Relaxed structures: I41md TaP(001) on Fm-3m MgO(100)

4 cells of TaP(001) on 5 of MgO(100), with [100] along [01-3]; the film is strained by −0.3% and −0.3% in the plane and +0.4% along its normal. The learned potential PET-MAD placed the film on the substrate, for up to three pairs of terminations. DFT then relaxed up to 6 Å on each side of the interface, with the rest of the substrate held and the rest of the film rigid, and the same atoms of each slab alone.

The interface (45 Mg, 45 O, 20 P and 20 Ta atoms), relaxed in r2SCAN+rVV10:
130
Lattice="2.9591 5.9181 0 -5.9181 2.9591 0 0 0 44.8" pbc="T T F"
O -1.482 1.479 6.583
Mg -2.962 2.959 6.599
Mg -0.003 2.959 6.599
O -4.441 4.438 6.583
O -1.482 4.438 6.583
O 1.477 4.438 6.583
Mg -2.962 5.918 6.599
Mg -0.003 5.918 6.599
Mg 2.956 5.918 6.599
O -1.482 7.397 6.583
Mg -1.482 1.479 8.687
O -2.962 2.958 8.706
O -0.003 2.959 8.706
Mg -4.441 4.439 8.687
Mg -1.482 4.439 8.687
Mg 1.477 4.439 8.687
O -2.962 5.918 8.706
O -0.003 5.918 8.706
O 2.956 5.918 8.706
Mg -1.482 7.397 8.687
O -1.481 1.479 10.799
Mg -2.961 2.959 10.782
Mg -0.002 2.959 10.782
O -4.44 4.438 10.799
O -1.481 4.438 10.799
O 1.478 4.438 10.799
Mg -2.961 5.918 10.782
Mg -0.002 5.918 10.782
Mg 2.957 5.918 10.782
O -1.481 7.397 10.799
O 0 0 12.882
Mg -1.48 1.48 12.882
O -2.959 2.959 12.882
O 0 2.959 12.882
Mg -4.439 4.439 12.882
Mg -1.48 4.439 12.882
Mg 1.48 4.439 12.882
O -2.959 5.918 12.882
O 0 5.918 12.882
Mg -1.48 7.398 12.882
Mg 0 0 14.974
O -1.48 1.48 14.974
Mg -2.959 2.959 14.974
Mg 0 2.959 14.974
O -4.439 4.439 14.974
O -1.48 4.439 14.974
O 1.48 4.439 14.974
Mg -2.959 5.918 14.974
Mg 0 5.918 14.974
O -1.48 7.398 14.974
O 0 0 17.067
Mg -1.48 1.48 17.067
O -2.959 2.959 17.067
O 0 2.959 17.067
Mg -4.439 4.439 17.067
Mg -1.48 4.439 17.067
Mg 1.48 4.439 17.067
O -2.959 5.918 17.067
O 0 5.918 17.067
Mg -1.48 7.398 17.067
O -1.47 1.482 19.172
Mg -5.908 2.957 19.166
Mg -2.964 2.954 19.17
Mg 0.008 2.963 19.168
O -4.437 4.438 19.17
O -1.484 4.437 19.172
O 1.485 4.446 19.163
Mg -2.964 5.918 19.165
Mg 0.003 5.919 19.165
O -1.48 7.389 19.166
Mg -1.457 1.481 21.255
O -2.987 2.942 21.269
O 0.036 2.98 21.267
Mg -4.438 4.436 21.286
Mg -1.491 4.441 21.255
Mg 1.496 4.453 21.261
O -2.98 5.934 21.286
O 0.009 5.917 21.262
Mg -1.485 7.38 21.273
O -2.934 8.857 21.288
O -1.436 1.486 23.256
O -1.508 4.446 23.258
Mg 0.021 5.925 23.347
Mg -2.9 2.894 23.371
Mg -5.876 3.005 23.428
Mg -0.052 3.033 23.37
Mg -2.992 5.858 23.418
O -4.442 4.434 23.47
O 1.527 4.499 23.541
O -1.5 7.319 23.532
Ta 1.371 5.061 25.833
Ta -1.326 6.534 25.851
Ta 0.005 2.059 26.101
Ta -2.925 3.634 26.201
P -5.193 2.752 26.723
P -3.651 5.9 26.73
P -2.196 1.337 26.853
P -0.691 4.332 26.859
Ta -0.705 0.608 28.71
Ta -3.673 2.099 28.711
Ta 0.78 3.58 28.716
Ta -2.191 5.067 28.719
P -1.447 2.838 29.688
P -4.408 4.318 29.672
P 0.036 5.797 29.679
P -2.926 7.277 29.67
Ta -2.188 1.36 31.572
Ta -5.147 2.839 31.572
Ta -0.708 4.319 31.572
Ta -3.667 5.798 31.572
P 0.032 2.1 32.523
P -2.927 3.58 32.523
P 1.512 5.059 32.523
P -1.448 6.539 32.523
Ta -1.45 2.833 34.399
Ta -4.409 4.312 34.399
Ta 0.029 5.792 34.399
Ta -2.93 7.271 34.399
P -0.71 0.613 35.372
P -3.669 2.093 35.372
P 0.769 3.572 35.372
P -2.19 5.052 35.372
Ta 0.03 2.092 37.311
Ta -2.929 3.571 37.311
Ta 1.51 5.051 37.311
Ta -1.449 6.531 37.311
P -2.192 1.354 38.233
P -5.151 2.833 38.233
P -0.712 4.313 38.233
P -3.671 5.792 38.233

The strained slab of I41md TaP(001) alone (20 P and 20 Ta atoms), relaxed in r2SCAN+rVV10:
40
Lattice="2.9591 5.9181 0 -5.9181 2.9591 0 0 0 25.6" pbc="T T F"
Ta 0.074 2.089 6.614
Ta -2.884 3.569 6.614
Ta 1.555 5.048 6.614
Ta -1.407 6.528 6.614
P -2.146 1.349 7.424
P -5.104 2.829 7.425
P -0.665 4.309 7.424
P -3.625 5.788 7.425
Ta -0.666 0.609 9.352
Ta -3.625 2.089 9.352
Ta 0.814 3.568 9.351
Ta -2.145 5.048 9.352
P -1.406 2.829 10.305
P -4.365 4.308 10.305
P 0.074 5.788 10.305
P -2.885 7.267 10.305
Ta -2.145 1.349 12.195
Ta -5.104 2.829 12.195
Ta -0.666 4.308 12.195
Ta -3.625 5.788 12.195
P 0.074 2.09 13.147
P -2.885 3.569 13.147
P 1.554 5.049 13.147
P -1.405 6.528 13.147
Ta -1.408 2.822 15.023
Ta -4.367 4.302 15.023
Ta 0.072 5.781 15.023
Ta -2.887 7.261 15.023
P -0.668 0.603 15.995
P -3.627 2.082 15.995
P 0.812 3.562 15.995
P -2.147 5.041 15.995
Ta 0.073 2.082 17.935
Ta -2.886 3.561 17.935
Ta 1.553 5.041 17.935
Ta -1.407 6.52 17.935
P -2.149 1.343 18.857
P -5.108 2.823 18.857
P -0.67 4.302 18.857
P -3.629 5.782 18.857
